Relaxed structures from a DFT study of these cases:
- solid In(C12H22N3)(Me)2 (C12H22N3 has SMILES CN(C)Cc1ccc(CNC(C)(C)C)[n-]1); molecular crystal, 4 formula units per primitive cell, hypothetical packing copied from the Al analogue
- gaseous In(C12H22N3)(Me)2 (C12H22N3 has SMILES CN(C)Cc1ccc(CNC(C)(C)C)[n-]1); 4 formula units per primitive cell, hypothetical packing copied from the Al analogue

They can include metastable forms, forms that only their symmetry keeps from distorting, and reference structures, such as a clean host or a free molecule. Many lattices were held, and may come from another functional.

The crystal (InC14H28N3), relaxed in rev-vdW-DF2 with the lattice free:
{"group": "P2_1/c", "cell": {"a": 11.417, "b": 11.146, "c": 12.98, "beta": 97.07}, "sites": [["C", "4e", 0.0258, 0.7259, 0.8692], ["C", "4e", 0.0447, 0.6493, 0.3516], ["C", "4e", 0.0531, 0.0891, 0.1188], ["C", "4e", 0.082, 0.2168, 0.5915], ["C", "4e", 0.0896, 0.5404, 0.6278], ["C", "4e", 0.1469, 0.1457, 0.3802], ["C", "4e", 0.1562, 0.1129, 0.5654], ["C", "4e", 0.2023, 0.719, 0.1267], ["C", "4e", 0.2719, 0.6646, 0.6167], ["C", "4e", 0.283, 0.0846, 0.8562], ["C", "4e", 0.3231, 0.0612, 0.4741], ["C", "4e", 0.3343, 0.6272, 0.723], ["C", "4e", 0.3638, 0.685, 0.5419], ["C", "4e", 0.4346, 0.1686, 0.1397], ["H", "4e", 0.0148, 0.5999, 0.5997], ["H", "4e", 0.0759, 0.2116, 0.3838], ["H", "4e", 0.0842, 0.6519, 0.8553], ["H", "4e", 0.1013, 0.0316, 0.5463], ["H", "4e", 0.1056, 0.0566, 0.3631], ["H", "4e", 0.1144, 0.5627, 0.7103], ["H", "4e", 0.1181, 0.6089, 0.3179], ["H", "4e", 0.1352, 0.73, 0.18], ["H", "4e", 0.157, 0.691, 0.0506], ["H", "4e", 0.158, 0.5928, 0.4978], ["H", "4e", 0.1932, 0.0978, 0.8161], ["H", "4e", 0.1968, 0.1704, 0.316], ["H", "4e", 0.2212, 0.0896, 0.6329], ["H", "4e", 0.2624, 0.6465, 0.1577], ["H", "4e", 0.2723, 0.6182, 0.7812], ["H", "4e", 0.2926, 0.5324, 0.958], ["H", "4e", 0.3098, 0.5091, 0.3464], ["H", "4e", 0.321, 0.707, 0.4633], ["H", "4e", 0.3441, 0.1435, 0.8203], ["H", "4e", 0.3744, 0.0893, 0.4116], ["H", "4e", 0.3813, 0.5416, 0.7184], ["H", "4e", 0.3813, 0.0621, 0.5484], ["H", "4e", 0.3989, 0.6966, 0.7513], ["H", "4e", 0.3995, 0.1823, 0.2142], ["H", "4e", 0.4197, 0.6052, 0.5366], ["H", "4e", 0.4222, 0.7397, 0.0693], ["H", "4e", 0.4764, 0.2477, 0.6182], ["H", "4e", 0.4977, 0.598, 0.351], ["In", "4e", 0.2882, 0.1272, 0.0208], ["N", "4e", 0.1284, 0.1708, 0.0849], ["N", "4e", 0.1928, 0.5654, 0.5714], ["N", "4e", 0.2246, 0.1443, 0.4792]]}

A free molecule (14 C, 28 H, 1 In and 3 N atoms), relaxed in rev-vdW-DF2:
46
pbc="F F F"
H 3.635 -0.623 -2.945
H 3.524 -2.385 -0.858
H 0.158 3.573 -3.744
H -0.766 3.823 -2.229
H -1.197 2.475 -3.321
H 2.239 3.444 -2.386
H 2.322 2.247 -1.052
H 1.272 3.689 -0.892
H 1.824 1.481 -3.746
H 0.215 0.716 -3.632
H -2.527 -1.772 0.749
H -2.901 -2.839 2.129
H -1.716 -3.352 0.914
H 0.061 -3.682 2.73
H -1.121 -3.214 3.971
H 0.435 -2.355 3.863
H -2.375 -1.055 3.817
H -2.117 0.065 2.454
H -0.856 -0.132 3.704
H 1.611 -2.648 1.273
H 0.198 -2.922 0.234
H -2.631 -0.397 -1.559
H -2.874 1.373 -1.618
H -3.339 0.466 -0.159
H 1.266 2.043 1.457
H -0.308 1.976 2.305
H -0.014 3.227 1.077
H 0.638 -0.617 1.981
C 2.826 -0.734 -2.225
C 2.77 -1.649 -1.133
C 1.639 -0.009 -2.194
C 1.552 -1.431 -0.494
N 0.539 2.172 -2.168
N 0.867 -0.444 -1.149
C -0.361 3.057 -2.908
C 1.654 2.934 -1.592
C 1.07 1.084 -3.035
C -2.096 -2.482 1.469
C -0.367 -2.825 3.27
C -1.623 -0.663 3.116
C 0.867 -2.139 0.633
C -1.003 -1.808 2.308
C -2.597 0.529 -0.968
C 0.18 2.178 1.341
N 0.014 -1.192 1.4
In -0.586 0.82 -0.188

A free molecule (14 C, 28 H, 1 In and 3 N atoms), relaxed in rev-vdW-DF2:
46
pbc="F F F"
H 2.734 1.483 -3.59
H 3.617 -0.768 -2.322
H -2.796 0.941 -2.678
H -1.142 0.416 -3.123
H -1.872 1.846 -3.924
H -2.16 3.94 -2.583
H -1.658 3.908 -0.86
H -3.089 2.979 -1.391
H 0.439 3.324 -1.527
H 0.208 2.973 -3.26
H -0.462 -3.825 2.581
H 0.355 -3.847 1.006
H -1.07 -2.801 1.253
H 2.718 -1.82 3.121
H 2.6 -3.205 2
H 1.867 -3.304 3.614
H -0.145 -1.938 4.208
H -0.954 -0.915 2.991
H 0.623 -0.425 3.668
H 2.639 -2.044 0.109
H 1.011 -2.402 -0.511
H -2.197 -1.556 -0.909
H -3.376 -0.252 -0.59
H -2.83 -1.294 0.744
H 0.345 2.715 1.431
H -0.552 1.798 2.676
H -1.424 2.914 1.599
H 1.57 -0.33 1.491
C 2.253 0.972 -2.759
C 2.72 -0.197 -2.088
C 1.074 1.35 -2.121
C 1.793 -0.478 -1.087
N -1.232 2.131 -1.906
N 0.804 0.463 -1.117
C -1.794 1.287 -2.968
C -2.078 3.304 -1.676
C 0.16 2.527 -2.244
C -0.161 -3.197 1.728
C 2.059 -2.629 2.766
C 0.022 -1.288 3.336
C 1.65 -1.597 -0.104
C 0.738 -2.059 2.222
C -2.511 -0.794 -0.181
C -0.597 2.191 1.651
N 0.975 -1.082 1.117
In -0.876 0.586 0.207
